Relaxed structures from a DFT study of these cases:
- MoO2Cl2 adsorbed on a full inhibitor layer of ethanol (bound by EtOH → C2H5O* + ½ H2; 4.7 per nm²) on bare Cu(111)
- the reaction MoO2Cl2 → MoO2Cl* + Cl* at a full inhibitor layer of ethanol (bound by EtOH → C2H5O* + ½ H2; 4.7 per nm²) on bare Cu(111)
- the reaction [C2H5O]* + MoO2Cl2 → Cl* + [C2H5O]MoO2Cl at a full inhibitor layer of ethanol (bound by EtOH → C2H5O* + ½ H2; 4.7 per nm²) on bare Cu(111)
- MoO2Cl2 adsorbed on a full inhibitor layer of ethanol (bound by EtOH → C2H5O* + ½ H2; 4.7 per nm²), less one molecule per cell, on bare Cu(111)
- the reaction MoO2Cl2 → MoO2Cl* + Cl* at a full inhibitor layer of ethanol (bound by EtOH → C2H5O* + ½ H2; 4.7 per nm²), less one molecule per cell, on bare Cu(111)

They can include metastable forms and reference structures, such as a clean host or a free molecule. Learned potentials proposed many of the starting structures, and made any amorphous part.

A slab (C14Cl2Cu108H35MoO9), relaxed in r2SCAN+rVV10 with the first 54 atoms held:
169
Lattice="13.0813 0 0 -6.5407 11.3288 0 0 0 27.5" pbc="T T F"
Cu 2.907 0 6
Cu 7.267 0 6
Cu 11.628 0 6
Cu 0.727 1.259 6
Cu 5.087 1.259 6
Cu 9.448 1.259 6
Cu -1.454 2.518 6
Cu 2.907 2.518 6
Cu 7.267 2.518 6
Cu 0.727 3.776 6
Cu 5.087 3.776 6
Cu 9.448 3.776 6
Cu -1.454 5.035 6
Cu 2.907 5.035 6
Cu 7.267 5.035 6
Cu -3.634 6.294 6
Cu 0.727 6.294 6
Cu 5.087 6.294 6
Cu -1.454 7.553 6
Cu 2.907 7.553 6
Cu 7.267 7.553 6
Cu -3.634 8.811 6
Cu 0.727 8.811 6
Cu 5.087 8.811 6
Cu -5.814 10.07 6
Cu -1.453 10.07 6
Cu 2.907 10.07 6
Cu 1.454 0 8.055
Cu 5.814 0 8.055
Cu 10.174 0 8.055
Cu -0.727 1.259 8.055
Cu 3.634 1.259 8.055
Cu 7.994 1.259 8.055
Cu 1.454 2.518 8.055
Cu 5.814 2.518 8.055
Cu 10.174 2.518 8.055
Cu -0.727 3.776 8.055
Cu 3.634 3.776 8.055
Cu 7.994 3.776 8.055
Cu -2.907 5.035 8.055
Cu 1.454 5.035 8.055
Cu 5.814 5.035 8.055
Cu -0.727 6.294 8.055
Cu 3.634 6.294 8.055
Cu 7.994 6.294 8.055
Cu -2.907 7.553 8.055
Cu 1.454 7.553 8.055
Cu 5.814 7.553 8.055
Cu -5.087 8.811 8.055
Cu -0.727 8.811 8.055
Cu 3.634 8.811 8.055
Cu -2.907 10.07 8.055
Cu 1.454 10.07 8.055
Cu 5.814 10.07 8.055
Cu 4.337 0.022 10.065
Cu 2.159 1.245 10.138
Cu 6.51 1.225 10.121
Cu 10.897 1.242 10.103
Cu 4.354 2.495 10.111
Cu 8.726 2.502 10.084
Cu 2.179 3.763 10.101
Cu 6.531 3.773 10.104
Cu 10.896 3.759 10.077
Cu 0.012 5.025 10.084
Cu 4.347 5.003 10.101
Cu 8.73 5.015 10.111
Cu -2.197 6.305 10.129
Cu 2.177 6.29 10.101
Cu 6.558 6.285 10.068
Cu -0.011 7.538 10.139
Cu 8.711 7.536 10.119
Cu 4.359 7.553 10.071
Cu -2.203 8.788 10.103
Cu 2.168 8.814 10.087
Cu -4.369 10.057 10.122
Cu -0.008 10.057 10.063
Cu 4.351 10.053 10.113
Cu 2.183 11.317 10.15
Cu 6.534 11.319 10.081
Cu 0.001 2.511 10.152
Cu 6.534 8.788 10.162
Cu 5.093 6.265 12.035
Cu -1.459 10.075 11.986
Cu -1.399 2.544 12.125
Cu 2.848 2.502 12.136
Cu 7.271 2.487 12.07
Cu 9.436 3.784 12.133
Cu -1.447 5.045 12.051
Cu 7.238 4.951 12.112
Cu 2.975 5.061 12.127
Cu 0.698 6.346 12.149
Cu 2.895 7.55 12.072
Cu 0.702 8.832 12.109
Cu -3.653 11.311 12.149
Cu 5.046 11.306 12.094
Cu 7.276 0.004 12.159
Cu 5.123 1.246 12.238
Cu 9.418 1.211 12.18
Cu 0.74 1.269 12.214
Cu 0.709 3.76 12.177
Cu 5.116 3.792 12.175
Cu -3.579 6.259 12.18
Cu 7.229 7.534 12.181
Cu -1.455 7.563 12.239
Cu 5.118 8.745 12.19
Cu -3.672 8.774 12.162
Cu 7.271 10.042 12.159
Cu 2.883 10.08 12.186
O 10.241 2.519 13.494
O 4.244 2.631 13.536
O 1.52 5.097 13.497
O 7.952 6.155 13.512
O 6.403 11.291 13.533
O 3.618 8.748 13.564
O -2.202 11.007 13.594
O -1.27 7.79 14.377
Cl 0.585 10.157 14.402
Cl -4.029 8.912 14.57
H 5.597 5.54 14.655
H -1.116 5.786 14.682
H 3.725 7.131 14.829
H 2.154 7.94 14.76
C 3.236 8.111 14.789
Mo -1.769 9.677 14.847
C 10.416 2.527 14.909
C 1.578 5.131 14.92
C 7.714 5.875 14.889
H -2.748 6.435 14.864
C 6.231 10.909 14.898
H 6.151 1.444 15.001
C 4.293 2.52 14.954
H 6.371 9.824 14.967
H 11.402 2.104 15.136
H 1.518 3.005 15.104
H 6.318 3.206 15.11
H 7.969 4.824 15.08
C -1.692 6.628 15.089
H 6.047 7.21 15.05
H 9.323 0.705 15.2
H -0.066 3.778 15.218
H 2.625 5.238 15.227
H 5.197 11.123 15.19
H 3.685 1.661 15.257
H 10.414 3.57 15.254
H 1.043 6.02 15.272
C 6.276 6.16 15.254
H 1.684 0.176 15.431
H 8.349 2.163 15.377
C 5.715 2.351 15.428
H 3.85 3.424 15.39
C 0.987 3.872 15.498
H 8.377 6.501 15.495
C 9.328 1.729 15.583
C 0.664 0.294 15.804
H 0.43 1.356 15.864
C 3.584 8.917 16.018
H 3.137 9.911 15.965
H 4.662 9.018 16.142
H 6.089 5.959 16.312
O -1.838 10.233 16.425
H 5.759 2.272 16.517
H 1.062 3.863 16.589
C -1.475 6.763 16.579
H 9.476 1.697 16.666
H -0.431 6.998 16.802
H -5.921 11.203 16.812
H 3.184 8.415 16.903
H -2.1 7.556 16.997
H -1.734 5.828 17.082

A slab (C14Cl2Cu108H35MoO9), relaxed in r2SCAN+rVV10 with the first 54 atoms held:
169
Lattice="13.0813 0 0 -6.5407 11.3288 0 0 0 27.5" pbc="T T F"
Cu 2.907 0 6
Cu 7.267 0 6
Cu 11.628 0 6
Cu 0.727 1.259 6
Cu 5.087 1.259 6
Cu 9.448 1.259 6
Cu -1.454 2.518 6
Cu 2.907 2.518 6
Cu 7.267 2.518 6
Cu 0.727 3.776 6
Cu 5.087 3.776 6
Cu 9.448 3.776 6
Cu -1.454 5.035 6
Cu 2.907 5.035 6
Cu 7.267 5.035 6
Cu -3.634 6.294 6
Cu 0.727 6.294 6
Cu 5.087 6.294 6
Cu -1.454 7.553 6
Cu 2.907 7.553 6
Cu 7.267 7.553 6
Cu -3.634 8.811 6
Cu 0.727 8.811 6
Cu 5.087 8.811 6
Cu -5.814 10.07 6
Cu -1.453 10.07 6
Cu 2.907 10.07 6
Cu 1.454 0 8.055
Cu 5.814 0 8.055
Cu 10.174 0 8.055
Cu -0.727 1.259 8.055
Cu 3.634 1.259 8.055
Cu 7.994 1.259 8.055
Cu 1.454 2.518 8.055
Cu 5.814 2.518 8.055
Cu 10.174 2.518 8.055
Cu -0.727 3.776 8.055
Cu 3.634 3.776 8.055
Cu 7.994 3.776 8.055
Cu -2.907 5.035 8.055
Cu 1.454 5.035 8.055
Cu 5.814 5.035 8.055
Cu -0.727 6.294 8.055
Cu 3.634 6.294 8.055
Cu 7.994 6.294 8.055
Cu -2.907 7.553 8.055
Cu 1.454 7.553 8.055
Cu 5.814 7.553 8.055
Cu -5.087 8.811 8.055
Cu -0.727 8.811 8.055
Cu 3.634 8.811 8.055
Cu -2.907 10.07 8.055
Cu 1.454 10.07 8.055
Cu 5.814 10.07 8.055
Cu 4.34 0.021 10.058
Cu 6.51 1.224 10.12
Cu 10.913 1.241 10.099
Cu 2.164 1.25 10.118
Cu -0.006 2.513 10.136
Cu 4.355 2.493 10.105
Cu 8.718 2.516 10.066
Cu 2.165 3.762 10.105
Cu 6.525 3.777 10.099
Cu 10.896 3.769 10.085
Cu -0.013 5.019 10.111
Cu 4.338 5.007 10.098
Cu 8.727 5.022 10.103
Cu 2.178 6.29 10.099
Cu 6.556 6.285 10.068
Cu -0.007 7.532 10.128
Cu 8.719 7.532 10.113
Cu 4.357 7.557 10.075
Cu -2.198 8.784 10.097
Cu 2.181 8.806 10.088
Cu -4.369 10.055 10.118
Cu -0.004 10.054 10.062
Cu 4.361 10.059 10.118
Cu 2.17 11.296 10.104
Cu 6.533 11.304 10.082
Cu -2.181 6.286 10.162
Cu 6.538 8.788 10.167
Cu 5.085 6.271 12.035
Cu -1.446 10.08 11.977
Cu 9.422 1.238 12.067
Cu 0.729 1.264 12.14
Cu 2.854 2.505 12.136
Cu 7.278 2.486 12.073
Cu 11.613 2.492 12.132
Cu 9.397 3.72 12.126
Cu 5.112 3.804 12.146
Cu 7.239 4.956 12.115
Cu 2.949 5.057 12.13
Cu 0.705 6.318 12.14
Cu 2.886 7.533 12.101
Cu 0.717 8.824 12.087
Cu -3.647 11.317 12.118
Cu 7.29 0.004 12.165
Cu 11.575 0.008 12.153
Cu 5.131 1.255 12.24
Cu 0.702 3.729 12.182
Cu -1.449 5.047 12.164
Cu -3.585 6.279 12.162
Cu 7.231 7.533 12.175
Cu -1.433 7.58 12.233
Cu -3.655 8.78 12.157
Cu 5.128 8.768 12.183
Cu 7.282 10.03 12.178
Cu 2.891 10.109 12.164
O 13.048 0.004 13.529
O 4.281 2.659 13.527
O 10.834 3.707 13.548
O 1.5 5.063 13.536
O 7.981 6.166 13.507
O 3.601 8.761 13.514
O -2.192 11.069 13.562
O -1.2 7.911 14.388
Cl 0.597 10.346 14.44
H 10.014 1.377 14.625
Cl -3.993 8.964 14.568
H 5.621 5.736 14.701
H -1.003 5.917 14.729
H 1.275 1.947 14.777
H 8.731 2.574 14.832
C 0.13 0.143 14.937
H 2.247 0.47 14.873
C 4.424 2.709 14.942
H 6.461 3.376 14.873
C 10.73 3.384 14.929
C 1.717 5.533 14.872
C 7.758 5.946 14.897
H -2.648 6.535 14.893
C 3.373 8.511 14.901
Mo -1.742 9.784 14.853
H 6.28 1.62 15.028
H 2.788 5.736 14.994
H 1.192 6.488 14.989
H 2.301 8.348 15.045
H 7.961 4.892 15.121
C -1.596 6.753 15.118
H 6.178 7.383 15.06
C 9.727 2.281 15.176
H 3.896 7.588 15.173
H 12.307 0.609 15.349
C 1.353 0.966 15.254
C 5.874 2.583 15.345
H -1.362 3.075 15.29
H 4.011 3.663 15.297
C 6.346 6.324 15.279
H 3.839 1.896 15.383
H 6.772 10.475 15.377
H 10.439 4.288 15.481
H 8.466 6.555 15.468
H 3.367 10.584 15.452
H 4.923 9.767 15.689
H 0.206 4.303 15.788
C 3.844 9.653 15.762
H 1.84 3.633 15.885
C 1.259 4.553 15.922
H 9.67 2.033 16.239
H 1.464 1.102 16.333
H 6.166 6.151 16.343
H 5.984 2.662 16.43
O -1.862 10.367 16.42
C -1.387 6.92 16.607
H -0.345 7.163 16.827
H 3.585 9.467 16.808
H 1.381 4.993 16.916
H -2.019 7.719 17.006
H -1.642 5.995 17.13

A slab (C14Cu108H35O7), relaxed in r2SCAN+rVV10 with the first 54 atoms held:
164
Lattice="13.0813 0 0 -6.5407 11.3288 0 0 0 25" pbc="T T F"
Cu 2.907 0 6
Cu 7.267 0 6
Cu 11.628 0 6
Cu 0.727 1.259 6
Cu 5.087 1.259 6
Cu 9.448 1.259 6
Cu -1.454 2.518 6
Cu 2.907 2.518 6
Cu 7.267 2.518 6
Cu 0.727 3.776 6
Cu 5.087 3.776 6
Cu 9.448 3.776 6
Cu -1.454 5.035 6
Cu 2.907 5.035 6
Cu 7.267 5.035 6
Cu -3.634 6.294 6
Cu 0.727 6.294 6
Cu 5.087 6.294 6
Cu -1.454 7.553 6
Cu 2.907 7.553 6
Cu 7.267 7.553 6
Cu -3.634 8.811 6
Cu 0.727 8.811 6
Cu 5.087 8.811 6
Cu -5.814 10.07 6
Cu -1.453 10.07 6
Cu 2.907 10.07 6
Cu 1.454 0 8.056
Cu 5.814 0 8.056
Cu 10.174 0 8.056
Cu -0.727 1.259 8.056
Cu 3.634 1.259 8.056
Cu 7.994 1.259 8.056
Cu 1.454 2.518 8.056
Cu 5.814 2.518 8.056
Cu 10.174 2.518 8.056
Cu -0.727 3.776 8.056
Cu 3.634 3.776 8.056
Cu 7.994 3.776 8.056
Cu -2.907 5.035 8.056
Cu 1.454 5.035 8.056
Cu 5.814 5.035 8.056
Cu -0.727 6.294 8.056
Cu 3.634 6.294 8.056
Cu 7.994 6.294 8.056
Cu -2.907 7.553 8.056
Cu 1.454 7.553 8.056
Cu 5.814 7.553 8.056
Cu -5.087 8.811 8.056
Cu -0.727 8.811 8.056
Cu 3.634 8.811 8.056
Cu -2.907 10.07 8.056
Cu 1.454 10.07 8.056
Cu 5.814 10.07 8.056
Cu 4.358 0 10.08
Cu 10.901 1.242 10.111
Cu 2.151 1.251 10.111
Cu 6.515 1.253 10.077
Cu -0.012 2.506 10.147
Cu 4.348 2.507 10.101
Cu 8.712 2.522 10.074
Cu 2.172 3.75 10.101
Cu 6.527 3.784 10.131
Cu 10.897 3.768 10.087
Cu 0.004 5.024 10.14
Cu 4.354 5.004 10.099
Cu 8.72 5.026 10.119
Cu -2.178 6.285 10.136
Cu 2.165 6.288 10.118
Cu 6.562 6.284 10.081
Cu 0.013 7.528 10.126
Cu 4.355 7.549 10.08
Cu 8.72 7.531 10.084
Cu -2.177 8.791 10.078
Cu 2.164 8.801 10.115
Cu 0 10.042 10.094
Cu -4.389 10.055 10.081
Cu 4.35 10.056 10.114
Cu 2.172 11.306 10.087
Cu 6.524 11.304 10.091
Cu 6.531 8.79 10.154
Cu 5.108 6.265 12.05
Cu 7.237 0.017 12.107
Cu 9.393 1.239 12.085
Cu 2.873 2.445 12.148
Cu 7.265 2.481 12.091
Cu 9.389 3.725 12.125
Cu -1.454 5.046 12.147
Cu 2.981 5.04 12.086
Cu 2.915 7.522 12.108
Cu -3.611 8.827 12.084
Cu -1.475 10.093 12.099
Cu -3.624 11.279 12.075
Cu 11.557 0.007 12.151
Cu 0.73 1.231 12.173
Cu 5.1 1.212 12.155
Cu 11.604 2.482 12.155
Cu 0.721 3.685 12.186
Cu 5.108 3.775 12.203
Cu 7.234 4.963 12.189
Cu -3.58 6.32 12.15
Cu 0.714 6.298 12.226
Cu -1.482 7.581 12.156
Cu 7.268 7.568 12.151
Cu 5.128 8.777 12.166
Cu 0.701 8.889 12.176
Cu -5.767 10.019 12.177
Cu 2.841 10.133 12.152
O 10.854 3.789 13.527
O 1.612 4.911 13.509
O 8.028 6.263 13.514
O 3.559 8.825 13.504
O 6.481 11.253 13.541
O 4.324 2.471 13.568
O -0.047 7.682 13.597
H 6.644 1.875 14.814
C 2.085 4.973 14.85
H 6.383 7.91 14.843
H -1.779 9.395 14.762
H 1.99 0.858 14.944
H 9.605 1.838 14.889
C 4.513 2.122 14.934
H 8.613 3.297 14.913
C 10.73 3.673 14.938
H 3.108 4.577 14.88
C 7.966 6.459 14.919
C 3.264 8.839 14.897
H 2.185 10.699 14.884
H 5.824 6.241 15.023
C -0.453 7.709 14.956
H -4.491 10.42 14.987
C -6.479 11.248 14.954
H 4.324 1.046 15.053
H -1.263 6.977 15.092
H 2.361 8.239 15.066
H 6.125 3.517 15.233
H 2.138 6.026 15.151
H 8.736 7.191 15.201
H -0.122 9.82 15.214
H 3.915 10.871 15.194
C 9.524 2.844 15.313
H -1.438 3.216 15.334
C 6.596 6.954 15.332
H 6.123 10.341 15.347
H 12.6 0.785 15.357
C 5.915 2.454 15.39
H 1.091 3.163 15.439
H -2.432 4.682 15.365
H 8.202 5.513 15.42
H 4.09 8.357 15.435
C -0.919 9.089 15.369
C 3.041 10.249 15.397
C -5.025 11.297 15.367
H 3.772 2.656 15.544
H 0.385 7.385 15.588
C 1.186 4.197 15.782
H 0.191 4.644 15.81
H 9.428 2.758 16.399
H 6.538 7.091 16.416
H -1.213 9.104 16.423
H 1.617 0.001 16.455
H 6.044 2.221 16.451
H 2.847 10.255 16.473
H 1.595 4.193 16.797

A slab (C14Cl2Cu108H35MoO9, net moment 0.9 μB), relaxed in r2SCAN+rVV10 with the first 54 atoms held:
169
Lattice="13.0813 0 0 -6.5407 11.3288 0 0 0 27.5" pbc="T T F"
Cu 2.907 0 6
Cu 7.267 0 6
Cu 11.628 0 6
Cu 0.727 1.259 6
Cu 5.087 1.259 6
Cu 9.448 1.259 6
Cu -1.454 2.518 6
Cu 2.907 2.518 6
Cu 7.267 2.518 6
Cu 0.727 3.776 6
Cu 5.087 3.776 6
Cu 9.448 3.776 6
Cu -1.454 5.035 6
Cu 2.907 5.035 6
Cu 7.267 5.035 6
Cu -3.634 6.294 6
Cu 0.727 6.294 6
Cu 5.087 6.294 6
Cu -1.454 7.553 6
Cu 2.907 7.553 6
Cu 7.267 7.553 6
Cu -3.634 8.811 6
Cu 0.727 8.811 6
Cu 5.087 8.811 6
Cu -5.814 10.07 6
Cu -1.453 10.07 6
Cu 2.907 10.07 6
Cu 1.454 0 8.055
Cu 5.814 0 8.055
Cu 10.174 0 8.055
Cu -0.727 1.259 8.055
Cu 3.634 1.259 8.055
Cu 7.994 1.259 8.055
Cu 1.454 2.518 8.055
Cu 5.814 2.518 8.055
Cu 10.174 2.518 8.055
Cu -0.727 3.776 8.055
Cu 3.634 3.776 8.055
Cu 7.994 3.776 8.055
Cu -2.907 5.035 8.055
Cu 1.454 5.035 8.055
Cu 5.814 5.035 8.055
Cu -0.727 6.294 8.055
Cu 3.634 6.294 8.055
Cu 7.994 6.294 8.055
Cu -2.907 7.553 8.055
Cu 1.454 7.553 8.055
Cu 5.814 7.553 8.055
Cu -5.087 8.811 8.055
Cu -0.727 8.811 8.055
Cu 3.634 8.811 8.055
Cu -2.907 10.07 8.055
Cu 1.454 10.07 8.055
Cu 5.814 10.07 8.055
Cu 4.341 0.018 10.067
Cu 2.163 1.247 10.121
Cu 6.51 1.224 10.121
Cu 10.911 1.239 10.102
Cu -0.008 2.511 10.136
Cu 4.353 2.492 10.106
Cu 8.717 2.516 10.069
Cu 2.165 3.759 10.107
Cu 6.525 3.777 10.1
Cu 10.895 3.768 10.088
Cu -0.013 5.016 10.114
Cu 4.338 5.006 10.1
Cu 8.727 5.021 10.105
Cu 2.176 6.288 10.101
Cu 6.555 6.284 10.072
Cu -0.008 7.531 10.128
Cu 8.719 7.531 10.118
Cu 4.357 7.555 10.079
Cu -2.199 8.784 10.104
Cu 2.181 8.804 10.09
Cu -4.369 10.053 10.121
Cu -0.006 10.054 10.067
Cu 4.36 10.058 10.12
Cu 2.168 11.295 10.107
Cu 6.532 11.302 10.084
Cu -2.18 6.285 10.162
Cu 6.537 8.786 10.165
Cu 5.084 6.268 12.04
Cu -1.447 10.075 11.992
Cu 9.419 1.236 12.072
Cu 0.728 1.259 12.142
Cu 2.854 2.501 12.14
Cu 7.276 2.484 12.076
Cu 11.612 2.491 12.135
Cu 9.396 3.717 12.129
Cu 5.111 3.801 12.149
Cu 7.239 4.955 12.118
Cu 2.948 5.053 12.132
Cu 0.704 6.316 12.142
Cu 2.883 7.528 12.105
Cu 0.718 8.82 12.085
Cu -3.645 11.315 12.125
Cu 7.287 0.001 12.168
Cu 11.573 0.007 12.158
Cu 5.124 1.254 12.232
Cu 0.701 3.724 12.183
Cu -1.448 5.045 12.167
Cu -3.583 6.277 12.164
Cu 7.23 7.532 12.176
Cu -1.432 7.579 12.234
Cu -3.657 8.777 12.168
Cu 5.125 8.767 12.184
Cu 7.278 10.027 12.175
Cu 2.89 10.106 12.166
O 13.051 -0.001 13.531
O 4.279 2.662 13.531
O 1.497 5.06 13.537
O 7.984 6.165 13.507
O 3.596 8.754 13.515
O 10.832 3.706 13.552
O -2.19 11.063 13.581
O -1.185 7.911 14.403
Cl 0.613 10.372 14.454
H 10.029 1.368 14.612
Cl -3.997 8.965 14.599
H 5.623 5.745 14.696
H -0.996 5.916 14.728
H 1.285 1.948 14.761
H 8.738 2.552 14.841
C 0.132 0.152 14.938
H 2.251 0.469 14.871
C 4.434 2.71 14.944
H 6.468 3.381 14.854
C 10.732 3.377 14.931
C 1.726 5.528 14.871
C 7.761 5.945 14.897
H -2.641 6.532 14.885
C 3.375 8.509 14.905
Mo -1.734 9.774 14.875
H 6.293 1.625 15.013
H 2.798 5.726 14.986
H 1.206 6.486 14.992
H 7.96 4.89 15.121
C -1.592 6.748 15.122
H 6.186 7.388 15.065
H 2.303 8.355 15.055
C 1.358 0.971 15.248
C 9.738 2.264 15.174
H 3.893 7.583 15.176
H 12.311 0.626 15.344
C 5.888 2.587 15.334
H -1.357 3.076 15.291
H 4.021 3.661 15.305
C 6.349 6.327 15.278
H 3.854 1.895 15.388
H 6.767 10.487 15.388
H 3.392 10.585 15.444
H 10.433 4.276 15.486
H 8.471 6.551 15.469
H 4.94 9.753 15.681
H 0.214 4.308 15.801
C 3.86 9.65 15.758
H 1.843 3.626 15.879
C 1.27 4.55 15.924
H 9.692 2.004 16.235
H 1.469 1.119 16.326
H 6.166 6.149 16.342
H 6.01 2.669 16.418
O -1.812 10.304 16.464
C -1.393 6.898 16.613
H -0.355 7.153 16.84
H 3.602 9.473 16.805
H 1.406 4.988 16.917
H -2.037 7.68 17.022
H -1.634 5.962 17.122

A slab (C14Cu108H35O7), relaxed in r2SCAN+rVV10 with the first 54 atoms held:
164
Lattice="13.0813 0 0 -6.5407 11.3288 0 0 0 25" pbc="T T F"
Cu 2.907 0 6
Cu 7.267 0 6
Cu 11.628 0 6
Cu 0.727 1.259 6
Cu 5.087 1.259 6
Cu 9.448 1.259 6
Cu -1.454 2.518 6
Cu 2.907 2.518 6
Cu 7.267 2.518 6
Cu 0.727 3.776 6
Cu 5.087 3.776 6
Cu 9.448 3.776 6
Cu -1.454 5.035 6
Cu 2.907 5.035 6
Cu 7.267 5.035 6
Cu -3.634 6.294 6
Cu 0.727 6.294 6
Cu 5.087 6.294 6
Cu -1.454 7.553 6
Cu 2.907 7.553 6
Cu 7.267 7.553 6
Cu -3.634 8.811 6
Cu 0.727 8.811 6
Cu 5.087 8.811 6
Cu -5.814 10.07 6
Cu -1.453 10.07 6
Cu 2.907 10.07 6
Cu 1.454 0 8.056
Cu 5.814 0 8.056
Cu 10.174 0 8.056
Cu -0.727 1.259 8.056
Cu 3.634 1.259 8.056
Cu 7.994 1.259 8.056
Cu 1.454 2.518 8.056
Cu 5.814 2.518 8.056
Cu 10.174 2.518 8.056
Cu -0.727 3.776 8.056
Cu 3.634 3.776 8.056
Cu 7.994 3.776 8.056
Cu -2.907 5.035 8.056
Cu 1.454 5.035 8.056
Cu 5.814 5.035 8.056
Cu -0.727 6.294 8.056
Cu 3.634 6.294 8.056
Cu 7.994 6.294 8.056
Cu -2.907 7.553 8.056
Cu 1.454 7.553 8.056
Cu 5.814 7.553 8.056
Cu -5.087 8.811 8.056
Cu -0.727 8.811 8.056
Cu 3.634 8.811 8.056
Cu -2.907 10.07 8.056
Cu 1.454 10.07 8.056
Cu 5.814 10.07 8.056
Cu 2.181 1.246 10.092
Cu 6.516 1.243 10.089
Cu 10.897 1.241 10.129
Cu -0.025 2.527 10.129
Cu 4.341 2.493 10.091
Cu 8.723 2.495 10.084
Cu 10.877 3.748 10.088
Cu 2.178 3.759 10.124
Cu 6.545 3.773 10.087
Cu 0.006 5.024 10.081
Cu 4.343 5.028 10.117
Cu -2.2 6.294 10.081
Cu 2.173 6.278 10.11
Cu 6.54 6.279 10.088
Cu 4.354 7.534 10.131
Cu 8.706 7.544 10.108
Cu -2.2 8.788 10.086
Cu 2.174 8.789 10.091
Cu 6.534 8.792 10.103
Cu 0.003 10.036 10.081
Cu 4.345 10.052 10.112
Cu -2.193 11.32 10.092
Cu 2.188 11.314 10.12
Cu 6.522 11.306 10.077
Cu 8.714 5.015 10.153
Cu -0.013 7.533 10.152
Cu -4.364 10.067 10.162
Cu -1.47 5.015 12.028
Cu 11.603 0.018 12.136
Cu 0.712 1.261 12.057
Cu 7.237 2.491 12.084
Cu 5.092 3.741 12.076
Cu 9.429 6.222 12.144
Cu 0.675 6.299 12.144
Cu 2.916 7.505 12.143
Cu 7.273 7.565 12.117
Cu 5.05 8.749 12.133
Cu -1.435 10.058 12.057
Cu 0.694 11.325 12.095
Cu 5.141 1.237 12.16
Cu 9.378 1.196 12.167
Cu -1.414 2.51 12.189
Cu 2.887 2.535 12.152
Cu 0.693 3.734 12.174
Cu 9.41 3.778 12.177
Cu 2.972 5.013 12.181
Cu 7.251 4.952 12.189
Cu 5.076 6.245 12.16
Cu -1.426 7.543 12.174
Cu -3.65 8.847 12.164
Cu 0.683 8.815 12.171
Cu -5.781 10.076 12.155
Cu 2.869 10.085 12.156
Cu -3.648 11.289 12.185
O 3.658 1.279 13.536
O 10.141 2.453 13.532
O 1.455 5.065 13.531
O -2.958 7.525 13.506
O 5.78 10.045 13.501
O 6.593 6.321 13.555
O 2.191 8.765 13.559
H 1.179 0.002 14.825
H 5.547 2.692 14.831
H 4.272 5.987 14.831
H -0.305 0.963 14.872
C 3.888 1.324 14.936
H 8.005 1.539 14.906
C 10.004 2.343 14.942
C 1.297 5.081 14.944
C -3.046 7.526 14.921
C 5.925 10.16 14.908
H 8.08 3.303 15.006
H 3.974 3.474 15.039
H -0.26 3.598 14.971
C 6.404 6.177 14.956
H 0.003 8.215 14.993
C 2.063 8.828 14.973
H 0.23 9.967 14.98
H 9.536 5.441 15.065
H 4.828 7.641 15.084
H 4.499 0.456 15.217
H 1.368 2.941 15.158
H 6.569 5.126 15.229
H -1.812 5.779 15.165
H 0.644 5.919 15.22
H -4.043 7.884 15.21
C 0.181 0.066 15.268
H 10.47 1.403 15.267
C 4.579 2.611 15.335
H -2.313 8.239 15.32
H 6.431 9.261 15.283
H 2.681 9.655 15.35
C 8.548 2.377 15.355
H 10.553 3.168 15.412
C 0.716 3.773 15.435
H 2.274 5.263 15.41
C 5.009 6.6 15.36
H 2.455 7.9 15.405
C 0.62 9.029 15.387
H 4.926 10.197 15.364
H 2.925 1.234 15.455
C -2.802 6.135 15.468
H 7.157 6.777 15.482
H 0.28 0.169 16.352
H 8.45 2.321 16.442
H 4.74 2.649 16.416
H 4.857 6.487 16.438
H 0.594 3.779 16.522
H 0.524 9.048 16.477
H -2.861 6.123 16.559
